Relaxed surfaces of SmPdGa (Pnma)

Miller indices refer to the conventional cell with roughly a = 7.1 Å, b = 4.5 Å, c = 7.6 Å. A slab's termination, or an adsorbate's site, needn't be the most stable one. Unless it was free, the lattice is the bulk crystal's, which may come from another functional.

A (101) slab (8 Ga, 8 Pd and 8 Sm atoms), relaxed in r2SCAN:
24
Lattice="4.5015 0 0 0 10.4097 0 0 0 23.9926" pbc="T T F"
Sm 3.376 9.617 7.869
Sm 1.125 4.5 7.956
Ga 3.376 2.388 8.08
Pd 1.125 7.555 8.189
Pd 1.125 1.287 8.681
Ga 3.376 6.624 8.688
Pd 3.376 4.358 9.942
Ga 1.125 9.417 9.96
Ga 1.125 3.221 10.726
Sm 3.376 1.043 10.89
Sm 1.125 6.434 11.048
Pd 3.376 8.507 10.958
Sm 3.376 3.976 12.944
Pd 1.125 1.903 13.035
Sm 1.125 9.367 13.103
Ga 3.376 7.188 13.267
Ga 3.376 0.993 14.032
Pd 1.125 6.051 14.051
Ga 1.125 3.786 15.305
Pd 3.376 9.123 15.311
Pd 3.376 2.854 15.804
Ga 1.125 8.022 15.912
Sm 3.376 5.909 16.036
Sm 1.125 0.793 16.124

A (210) slab (16 Ga, 16 Pd and 16 Sm atoms), relaxed in r2SCAN:
48
Lattice="7.6166 0 0 0 11.4632 0 0 0 25.6456" pbc="T T F"
Pd 2.902 2.57 8.131
Sm 1.575 5.163 8.137
Pd 0.906 8.301 8.131
Sm 2.233 10.895 8.137
Ga 0.477 1.984 8.436
Ga 3.331 7.716 8.436
Ga 4.49 4.527 8.853
Ga 6.935 10.258 8.853
Sm 5.289 1.456 9.242
Sm 6.136 7.188 9.242
Pd 6.911 4.043 9.498
Pd 4.514 9.775 9.498
Pd 0.729 0.321 10.573
Pd 3.079 6.053 10.573
Sm 2.317 2.975 10.892
Sm 1.491 8.707 10.892
Ga 0.604 5.594 11.109
Ga 3.204 11.325 11.109
Ga 7.028 2.308 11.662
Ga 4.397 8.039 11.662
Sm 5.362 4.949 12.014
Sm 6.063 10.68 12.014
Pd 4.507 1.813 12.303
Pd 6.918 7.545 12.303
Pd 0.699 3.918 13.343
Pd 3.109 9.65 13.343
Sm 1.553 0.783 13.631
Sm 2.255 6.514 13.631
Ga 3.219 3.424 13.983
Ga 0.589 9.156 13.983
Ga 4.412 0.138 14.536
Ga 7.013 5.869 14.536
Sm 6.126 2.756 14.753
Sm 5.299 8.488 14.753
Pd 4.537 5.41 15.072
Pd 6.888 11.142 15.072
Pd 3.103 1.688 16.148
Pd 0.705 7.42 16.148
Sm 1.481 4.275 16.403
Sm 2.327 10.007 16.403
Ga 0.682 1.205 16.792
Ga 3.127 6.936 16.792
Ga 4.285 3.747 17.21
Ga 7.139 9.479 17.21
Sm 5.383 0.568 17.509
Pd 6.71 3.162 17.515
Sm 6.042 6.3 17.509
Pd 4.715 8.894 17.515

A (100) slab (8 Ga, 8 Pd and 8 Sm atoms), relaxed in r2SCAN with the first 10 atoms held:
24
Lattice="4.5015 0 0 0 7.6166 0 0 0 28.5474" pbc="T T F"
Sm 1.125 6.108 11.559
Ga 1.125 3.215 12.663
Pd 3.376 4.525 12.917
Pd 1.125 0.717 13.468
Ga 3.376 7.023 13.722
Sm 3.376 2.3 14.826
Sm 1.125 5.317 15.107
Ga 1.125 0.593 16.211
Pd 3.376 6.9 16.464
Pd 1.125 3.091 17.016
Sm 3.376 2.177 7.952
Sm 1.125 5.514 8.13
Ga 1.125 0.666 9.201
Pd 3.376 6.955 9.406
Pd 1.125 3.185 9.817
Ga 3.376 4.446 10.09
Sm 3.376 1.572 11.328
Ga 3.376 4.397 17.244
Sm 3.376 1.553 18.412
Sm 1.125 6.002 18.607
Pd 3.376 4.433 19.886
Ga 1.125 3.209 20.022
Pd 1.125 0.648 20.297
Ga 3.376 6.904 20.641

A (201) slab (16 Ga, 16 Pd and 16 Sm atoms), relaxed in r2SCAN:
48
Lattice="4.5015 0 0 0 16.8048 0 0 0 27.8655" pbc="T T F"
Ga 3.376 3.514 7.858
Pd 1.125 2.386 8.244
Sm 1.125 5.627 8.333
Ga 1.125 16.608 8.447
Sm 1.125 13.597 8.576
Pd 3.376 15.354 9.167
Pd 1.125 8.374 9.364
Ga 3.376 7.357 9.691
Sm 3.376 10.384 9.689
Sm 3.376 1.299 9.947
Pd 3.376 4.842 10.189
Ga 1.125 3.478 10.567
Ga 3.376 13.353 10.788
Pd 1.125 12.073 11.045
Sm 1.125 15.462 11.524
Ga 1.125 9.543 11.681
Sm 1.125 6.427 11.827
Pd 1.125 1.515 12.338
Pd 3.376 8.434 12.398
Sm 3.376 3.528 12.851
Ga 3.376 0.412 13.026
Sm 3.376 11.269 13.126
Pd 3.376 14.595 13.36
Ga 1.125 13.314 13.727
Ga 3.376 6.487 14.139
Pd 1.125 5.206 14.505
Sm 1.125 8.532 14.739
Ga 1.125 2.585 14.84
Sm 1.125 16.273 15.014
Pd 3.376 1.481 15.528
Pd 1.125 11.367 15.468
Sm 3.376 13.374 16.038
Ga 3.376 10.258 16.185
Sm 3.376 4.339 16.341
Pd 3.376 7.728 16.821
Ga 1.125 6.448 17.077
Ga 3.376 16.323 17.298
Pd 1.125 14.959 17.676
Sm 1.125 1.697 17.918
Sm 1.125 9.417 18.176
Ga 1.125 12.444 18.175
Pd 3.376 11.427 18.502
Pd 1.125 4.447 18.698
Sm 3.376 6.204 19.289
Ga 3.376 3.193 19.418
Sm 3.376 14.174 19.533
Pd 3.376 0.61 19.621
Ga 1.125 16.287 20.008
